Relaxed structures from a DFT study of interstitial Co at the 30° Shockley partial in Si (Fd-3m)

They can include metastable forms and reference structures, such as a clean host or a free molecule. Learned potentials proposed many of the starting structures, and made any amorphous part.

The defect in the perfect supercell (CoSi576, charge -1), relaxed in r2SCAN:
577
Lattice="20.0042 -18.8602 0 20.0042 18.8602 0 0 0 15.3993" pbc="T T T"
Si 20.006 -16.501 0.001
Si 22.229 -15.715 0.001
Si 15.559 -13.359 0.001
Si 22.227 -13.356 0.005
Si 17.782 -12.573 0.002
Si 24.447 -12.565 0.017
Si 11.113 -10.215 0.001
Si 17.783 -10.215 0.002
Si 24.45 -10.208 0.011
Si 13.336 -9.43 0.001
Si 20.007 -9.431 0.002
Si 26.671 -9.429 0.002
Si 13.336 -7.072 0.001
Si 20.005 -7.073 0.002
Si 26.665 -7.075 0.011
Si 8.89 -6.284 0.001
Si 15.559 -6.286 0.001
Si 22.229 -6.288 0.003
Si 28.886 -6.287 0.016
Si 8.89 -3.927 0
Si 15.558 -3.929 0.001
Si 22.227 -3.93 0.002
Si 28.892 -3.931 0.004
Si 35.561 -3.933 0.001
Si 4.445 -3.14 0.001
Si 11.113 -3.139 0
Si 17.781 -3.143 0.001
Si 24.451 -3.145 0.002
Si 31.116 -3.146 0.001
Si 4.449 -0.782 0.001
Si 11.111 -0.782 0
Si 17.78 -0.785 0
Si 24.449 -0.787 0.001
Si 31.117 -0.788 0.001
Si 37.786 -0.786 0.001
Si 0 0.001 0.001
Si 6.67 0.01 0.002
Si 13.335 0.004 0.001
Si 20.003 0.001 0.001
Si 26.672 0 0.002
Si 33.339 -0.001 0.001
Si 13.332 2.362 0
Si 20.003 2.359 0
Si 26.671 2.358 0.001
Si 33.34 2.357 0.001
Si 15.556 3.146 -0.001
Si 22.226 3.144 0.001
Si 28.894 3.143 0.001
Si 35.563 3.143 0.001
Si 8.89 5.536 -0.001
Si 15.553 5.503 -0.001
Si 22.226 5.502 0
Si 28.894 5.501 0.001
Si 11.159 6.255 0.006
Si 17.777 6.287 0.001
Si 24.448 6.288 0.001
Si 31.117 6.287 0.001
Si 11.08 8.634 -0.001
Si 17.777 8.645 0
Si 24.449 8.646 0
Si 20 9.43 0
Si 26.671 9.432 0.001
Si 20.002 11.788 0
Si 26.672 11.789 0.001
Si 15.55 12.569 0.002
Si 22.225 12.575 0.001
Si 22.227 14.932 0.001
Si 17.779 15.716 0.001
Si 18.893 -15.716 1.926
Si 18.892 -13.359 1.928
Si 25.562 -13.353 1.936
Si 14.447 -12.573 1.926
Si 21.113 -12.573 1.929
Si 14.448 -10.216 1.926
Si 21.113 -10.215 1.931
Si 27.784 -10.216 1.925
Si 10.002 -9.429 1.926
Si 16.671 -9.43 1.927
Si 23.334 -9.429 1.932
Si 10.002 -7.071 1.926
Si 16.67 -7.072 1.926
Si 23.337 -7.072 1.931
Si 30.001 -7.076 1.936
Si 12.224 -6.285 1.926
Si 18.893 -6.287 1.927
Si 25.559 -6.283 1.932
Si 32.225 -6.294 1.921
Si 5.557 -3.927 1.925
Si 12.224 -3.928 1.925
Si 18.893 -3.929 1.926
Si 25.558 -3.927 1.931
Si 32.227 -3.936 1.925
Si 7.779 -3.14 1.925
Si 14.447 -3.142 1.926
Si 21.116 -3.143 1.927
Si 27.782 -3.142 1.928
Si 34.449 -3.146 1.925
Si 1.113 -0.784 1.926
Si 7.78 -0.782 1.924
Si 14.446 -0.785 1.924
Si 21.115 -0.786 1.926
Si 27.782 -0.785 1.927
Si 34.451 -0.788 1.926
Si 3.335 0.004 1.925
Si 10 0.01 1.923
Si 16.669 0.001 1.925
Si 23.338 0 1.926
Si 30.005 -0.001 1.926
Si 36.673 -0.001 1.926
Si 3.34 2.362 1.925
Si 9.996 2.368 1.907
Si 16.668 2.359 1.923
Si 23.337 2.358 1.925
Si 30.006 2.357 1.926
Si 36.675 2.357 1.926
Si 5.562 3.149 1.921
Si 12.219 3.149 1.925
Si 18.891 3.145 1.925
Si 25.56 3.144 1.926
Si 32.228 3.143 1.926
Si 12.215 5.508 1.941
Si 18.891 5.502 1.924
Si 25.56 5.502 1.926
Si 32.229 5.501 1.926
Si 7.779 6.287 1.923
Si 14.44 6.29 1.925
Si 21.114 6.288 1.925
Si 27.783 6.287 1.926
Si 14.435 8.647 1.907
Si 21.114 8.645 1.924
Si 27.783 8.645 1.925
Si 10.002 9.431 1.923
Si 16.661 9.429 1.923
Si 23.337 9.431 1.925
Si 16.667 11.787 1.924
Si 23.337 11.789 1.925
Si 18.89 12.573 1.925
Si 25.56 12.576 1.926
Si 18.892 14.931 1.925
Si 21.114 15.718 1.926
Si 22.229 -15.715 3.85
Si 26.674 -9.432 3.849
Si 13.336 -7.073 3.85
Si 8.891 -3.927 3.85
Si 35.561 -3.931 3.85
Si 11.113 -3.141 3.849
Si 31.116 -3.146 3.85
Si 4.446 -0.783 3.85
Si 11.112 -0.783 3.846
Si 17.781 -0.785 3.85
Si 6.669 0.004 3.849
Si 6.67 2.362 3.848
Si 13.335 2.358 3.846
Si 20.003 2.359 3.85
Si 8.892 3.149 3.841
Si 15.557 3.145 3.848
Si 8.881 5.507 3.849
Si 15.558 5.502 3.846
Si 22.226 5.502 3.85
Si 17.78 6.287 3.85
Si 17.779 8.645 3.846
Si 24.45 8.646 3.85
Si 11.105 8.652 3.849
Si 13.332 9.427 3.841
Si 20.002 9.43 3.849
Si 13.332 11.785 3.848
Si 20.003 11.788 3.85
Si 15.555 12.572 3.849
Si 20.006 -16.501 3.851
Si 15.558 -13.359 3.852
Si 22.224 -13.357 3.855
Si 17.78 -12.574 3.852
Si 24.445 -12.571 3.856
Si 11.113 -10.215 3.851
Si 17.78 -10.216 3.853
Si 24.45 -10.214 3.855
Si 13.336 -9.43 3.851
Si 20.001 -9.43 3.854
Si 20.003 -7.072 3.853
Si 26.67 -7.073 3.855
Si 8.89 -6.285 3.85
Si 15.559 -6.286 3.851
Si 22.226 -6.286 3.854
Si 28.891 -6.283 3.856
Si 15.558 -3.929 3.85
Si 22.226 -3.929 3.853
Si 28.891 -3.927 3.855
Si 4.445 -3.141 3.85
Si 17.781 -3.143 3.851
Si 24.448 -3.141 3.854
Si 24.448 -0.784 3.853
Si 31.117 -0.788 3.851
Si 37.786 -0.786 3.851
Si 0 0.001 3.85
Si 13.336 0.001 3.85
Si 20.003 0.001 3.85
Si 26.671 0.002 3.852
Si 33.339 -0.001 3.851
Si 26.671 2.359 3.851
Si 33.34 2.357 3.851
Si 22.226 3.144 3.85
Si 28.894 3.144 3.851
Si 35.562 3.143 3.851
Si 28.895 5.501 3.85
Si 11.102 6.295 3.86
Si 24.449 6.288 3.85
Si 31.117 6.287 3.851
Si 26.672 9.432 3.85
Si 26.672 11.789 3.85
Si 22.225 12.575 3.85
Si 22.227 14.932 3.85
Si 17.779 15.717 3.85
Si 18.893 -15.716 5.776
Si 18.891 -13.358 5.778
Si 25.559 -13.355 5.78
Si 14.446 -12.574 5.776
Si 21.112 -12.573 5.779
Si 14.446 -10.216 5.777
Si 21.115 -10.215 5.779
Si 27.781 -10.214 5.777
Si 10.002 -9.429 5.776
Si 16.669 -9.431 5.777
Si 23.339 -9.43 5.78
Si 10.002 -7.072 5.775
Si 16.67 -7.073 5.776
Si 23.338 -7.072 5.779
Si 30.002 -7.072 5.78
Si 12.225 -6.287 5.775
Si 18.892 -6.287 5.777
Si 25.561 -6.287 5.78
Si 32.226 -6.289 5.774
Si 5.557 -3.927 5.775
Si 12.225 -3.93 5.773
Si 18.893 -3.929 5.776
Si 25.559 -3.929 5.779
Si 32.227 -3.931 5.775
Si 7.779 -3.141 5.775
Si 14.447 -3.143 5.776
Si 21.115 -3.143 5.777
Si 27.782 -3.141 5.779
Si 34.45 -3.145 5.775
Si 1.112 -0.784 5.775
Si 7.78 -0.783 5.774
Si 14.447 -0.785 5.775
Si 21.115 -0.785 5.776
Si 27.782 -0.784 5.778
Si 34.451 -0.787 5.776
Si 3.334 0.002 5.775
Si 10.003 0.002 5.772
Si 16.669 0.001 5.775
Si 23.337 0.002 5.777
Si 30.005 -0.001 5.776
Si 36.673 0 5.776
Si 3.335 2.36 5.775
Si 10.001 2.36 5.767
Si 16.669 2.359 5.773
Si 23.337 2.359 5.776
Si 30.006 2.357 5.776
Si 36.675 2.357 5.776
Si 5.558 3.147 5.775
Si 12.224 3.145 5.772
Si 18.892 3.144 5.774
Si 25.56 3.145 5.776
Si 32.228 3.143 5.776
Si 12.221 5.504 5.778
Si 18.892 5.502 5.775
Si 25.561 5.502 5.775
Si 32.228 5.501 5.776
Si 7.779 6.288 5.774
Si 14.445 6.287 5.772
Si 21.115 6.288 5.775
Si 27.784 6.288 5.775
Si 14.445 8.645 5.767
Si 21.116 8.645 5.773
Si 27.783 8.645 5.775
Si 10.001 9.43 5.774
Si 16.668 9.429 5.772
Si 23.338 9.431 5.774
Si 16.668 11.787 5.774
Si 23.338 11.789 5.775
Si 18.891 12.573 5.775
Si 25.56 12.575 5.775
Si 18.892 14.931 5.775
Si 21.114 15.718 5.775
Si 20.005 -16.501 7.701
Si 22.228 -15.715 7.701
Si 15.557 -13.359 7.701
Si 22.227 -13.357 7.703
Si 17.779 -12.573 7.702
Si 24.45 -12.572 7.707
Si 11.112 -10.215 7.701
Si 17.781 -10.215 7.702
Si 24.45 -10.214 7.706
Si 13.335 -9.43 7.702
Si 20.005 -9.43 7.704
Si 26.675 -9.432 7.706
Si 13.335 -7.073 7.7
Si 20.004 -7.073 7.702
Si 26.671 -7.073 7.706
Si 8.89 -6.285 7.7
Si 15.559 -6.288 7.701
Si 22.227 -6.287 7.704
Si 28.894 -6.287 7.706
Si 8.89 -3.927 7.7
Si 15.559 -3.931 7.699
Si 22.227 -3.929 7.702
Si 28.893 -3.93 7.702
Si 35.562 -3.93 7.7
Si 4.445 -3.141 7.7
Si 11.114 -3.144 7.698
Si 17.782 -3.144 7.701
Si 24.45 -3.143 7.704
Si 31.116 -3.145 7.701
Si 4.446 -0.784 7.7
Si 11.114 -0.788 7.696
Si 17.781 -0.786 7.699
Si 24.448 -0.786 7.702
Si 31.116 -0.787 7.701
Si 37.786 -0.786 7.7
Si 0 0.001 7.701
Si 6.669 0.003 7.7
Si 13.336 0.003 7.7
Si 20.004 0.001 7.7
Si 26.671 0.002 7.702
Si 33.339 -0.001 7.701
Si 6.669 2.361 7.7
Si 13.334 2.362 7.699
Si 20.004 2.358 7.699
Si 26.671 2.359 7.701
Si 33.34 2.357 7.701
Si 8.893 3.144 7.694
Si 15.557 3.145 7.698
Si 22.227 3.145 7.7
Si 28.894 3.144 7.701
Si 35.562 3.143 7.701
Si 8.89 5.502 7.693
Si 15.554 5.502 7.699
Si 22.229 5.502 7.699
Si 28.894 5.501 7.701
Si 11.114 6.287 7.707
Si 17.779 6.287 7.699
Si 24.45 6.288 7.7
Si 31.117 6.287 7.701
Si 11.112 8.645 7.693
Si 17.784 8.645 7.695
Si 24.449 8.646 7.7
Si 13.336 9.428 7.694
Si 20.006 9.431 7.697
Si 26.672 9.431 7.7
Si 13.334 11.786 7.7
Si 20.003 11.788 7.7
Si 26.672 11.789 7.7
Si 15.556 12.572 7.7
Si 22.226 12.575 7.7
Si 22.227 14.932 7.7
Si 17.78 15.717 7.7
Si 18.893 -15.716 9.626
Si 18.892 -13.358 9.626
Si 25.563 -13.356 9.631
Si 14.446 -12.573 9.627
Si 21.114 -12.573 9.628
Si 14.447 -10.216 9.626
Si 21.119 -10.215 9.628
Si 27.788 -10.219 9.628
Si 10.001 -9.429 9.626
Si 16.67 -9.43 9.627
Si 23.343 -9.431 9.635
Si 10.001 -7.071 9.626
Si 16.67 -7.073 9.626
Si 23.339 -7.073 9.628
Si 30.004 -7.075 9.631
Si 12.224 -6.286 9.625
Si 18.893 -6.287 9.627
Si 25.563 -6.291 9.635
Si 32.227 -6.29 9.626
Si 5.556 -3.928 9.625
Si 12.224 -3.929 9.624
Si 18.893 -3.929 9.626
Si 25.561 -3.933 9.628
Si 32.227 -3.932 9.626
Si 7.779 -3.141 9.625
Si 14.448 -3.145 9.623
Si 21.116 -3.143 9.627
Si 27.782 -3.142 9.627
Si 34.45 -3.145 9.626
Si 1.112 -0.784 9.626
Si 7.779 -0.783 9.626
Si 14.448 -0.789 9.622
Si 21.115 -0.785 9.626
Si 27.782 -0.785 9.626
Si 34.451 -0.787 9.626
Si 3.335 0.002 9.626
Si 10.004 -0.003 9.62
Si 16.67 0 9.623
Si 23.338 0 9.627
Si 30.005 0 9.626
Si 36.673 0 9.626
Si 3.336 2.36 9.626
Si 10.005 2.352 9.616
Si 16.67 2.358 9.622
Si 23.337 2.358 9.626
Si 30.006 2.357 9.626
Si 36.674 2.358 9.626
Si 5.559 3.147 9.626
Si 12.224 3.149 9.625
Si 18.893 3.144 9.623
Si 25.56 3.145 9.626
Si 32.228 3.143 9.626
Si 12.212 5.51 9.645
Si 18.896 5.502 9.621
Si 25.56 5.502 9.626
Si 32.228 5.501 9.626
Si 7.783 6.285 9.614
Si 14.441 6.286 9.625
Si 21.117 6.288 9.623
Si 27.783 6.287 9.626
Si 14.454 8.644 9.616
Si 21.115 8.645 9.624
Si 27.783 8.645 9.626
Si 10.005 9.427 9.614
Si 16.674 9.43 9.619
Si 23.337 9.431 9.625
Si 16.668 11.787 9.626
Si 23.337 11.789 9.625
Si 18.89 12.574 9.625
Si 25.56 12.575 9.625
Si 18.892 14.931 9.625
Si 21.115 15.718 9.625
Si 11.113 -3.141 11.549
Si 11.113 -0.784 11.549
Si 17.78 -0.785 11.55
Si 13.338 -0.004 11.545
Si 13.339 2.351 11.543
Si 20.003 2.359 11.55
Si 8.897 3.136 11.538
Si 15.56 3.143 11.546
Si 8.878 5.487 11.535
Si 15.566 5.5 11.543
Si 17.786 6.287 11.545
Si 17.78 8.645 11.549
Si 11.122 8.661 11.535
Si 13.345 9.427 11.538
Si 20.002 9.43 11.549
Si 20.006 -16.501 11.551
Si 22.228 -15.715 11.551
Si 15.559 -13.359 11.551
Si 22.229 -13.357 11.55
Si 17.782 -12.573 11.552
Si 24.451 -12.569 11.558
Si 11.113 -10.215 11.551
Si 17.783 -10.216 11.552
Si 24.469 -10.212 11.554
Si 26.705 -9.453 11.575
Si 13.336 -9.429 11.551
Si 20.006 -9.431 11.553
Si 13.336 -7.072 11.551
Si 20.005 -7.073 11.552
Si 26.675 -7.092 11.554
Si 8.89 -6.284 11.55
Si 15.559 -6.286 11.551
Si 22.228 -6.288 11.553
Si 28.891 -6.29 11.557
Si 8.89 -3.927 11.55
Si 15.558 -3.929 11.55
Si 22.227 -3.93 11.552
Si 28.894 -3.932 11.55
Si 35.562 -3.931 11.551
Si 4.445 -3.141 11.55
Si 17.781 -3.143 11.551
Si 24.45 -3.145 11.553
Si 31.116 -3.145 11.551
Si 4.446 -0.784 11.551
Si 24.449 -0.787 11.551
Si 31.117 -0.788 11.55
Si 37.786 -0.786 11.55
Si 0 0.001 11.551
Si 6.668 0.005 11.551
Si 20.003 0.001 11.55
Si 26.672 0 11.552
Si 33.339 -0.001 11.551
Si 6.67 2.363 11.553
Si 26.671 2.358 11.551
Si 33.34 2.357 11.551
Si 22.226 3.144 11.55
Si 28.894 3.143 11.551
Si 35.563 3.143 11.551
Si 22.226 5.502 11.55
Si 28.894 5.501 11.551
Si 11.094 6.3 11.583
Si 24.448 6.288 11.55
Si 31.117 6.287 11.551
Si 24.448 8.646 11.55
Si 26.671 9.431 11.55
Si 13.332 11.785 11.552
Si 20.002 11.788 11.55
Si 26.671 11.789 11.55
Si 15.554 12.572 11.551
Si 22.225 12.575 11.55
Si 22.226 14.932 11.55
Si 17.78 15.717 11.55
Si 30.028 -9.392 13.438
Si 7.751 6.254 13.438
Si 18.894 -15.716 13.476
Si 18.895 -13.358 13.476
Si 25.551 -13.352 13.492
Si 14.447 -12.573 13.476
Si 21.118 -12.572 13.477
Si 14.448 -10.216 13.476
Si 21.122 -10.215 13.476
Si 27.799 -10.227 13.505
Si 10.002 -9.429 13.475
Si 16.671 -9.43 13.476
Si 23.346 -9.432 13.477
Si 10.001 -7.071 13.475
Si 16.671 -7.072 13.476
Si 23.341 -7.075 13.477
Si 29.996 -7.066 13.492
Si 12.224 -6.285 13.475
Si 18.893 -6.287 13.476
Si 25.566 -6.293 13.477
Si 32.224 -6.29 13.48
Si 5.557 -3.927 13.475
Si 12.224 -3.927 13.475
Si 18.893 -3.929 13.476
Si 25.561 -3.935 13.476
Si 32.229 -3.932 13.475
Si 7.779 -3.139 13.475
Si 14.447 -3.142 13.475
Si 21.116 -3.143 13.476
Si 27.783 -3.146 13.476
Si 34.45 -3.143 13.476
Si 1.112 -0.786 13.476
Si 7.78 -0.781 13.476
Si 14.446 -0.784 13.475
Si 21.115 -0.786 13.475
Si 27.783 -0.788 13.476
Si 34.452 -0.786 13.475
Si 3.333 0.002 13.476
Si 10.003 0.007 13.473
Si 16.669 0.001 13.475
Si 23.338 0 13.476
Si 30.005 -0.001 13.476
Si 36.674 0.001 13.475
Si 3.337 2.359 13.475
Si 10.005 2.363 13.469
Si 16.668 2.359 13.474
Si 23.337 2.358 13.475
Si 30.006 2.356 13.475
Si 36.676 2.358 13.476
Si 5.559 3.149 13.48
Si 12.23 3.135 13.464
Si 18.891 3.145 13.474
Si 25.56 3.144 13.475
Si 32.228 3.143 13.476
Si 12.245 5.487 13.477
Si 18.891 5.503 13.475
Si 25.56 5.502 13.475
Si 32.228 5.501 13.476
Si 14.457 6.284 13.464
Si 21.114 6.288 13.475
Si 27.783 6.288 13.475
Si 14.443 8.64 13.469
Si 21.114 8.645 13.475
Si 27.783 8.645 13.475
Si 16.664 9.428 13.473
Si 23.336 9.431 13.475
Si 16.666 11.786 13.476
Si 23.337 11.789 13.475
Si 18.888 12.573 13.475
Si 25.56 12.576 13.475
Si 18.891 14.93 13.475
Si 21.114 15.717 13.475
Co 9.686 7.296 14.022
Si 6.685 2.369 15.397
Si 8.901 3.186 15.381
Si 13.3 9.407 15.381
Si 13.331 11.768 15.397
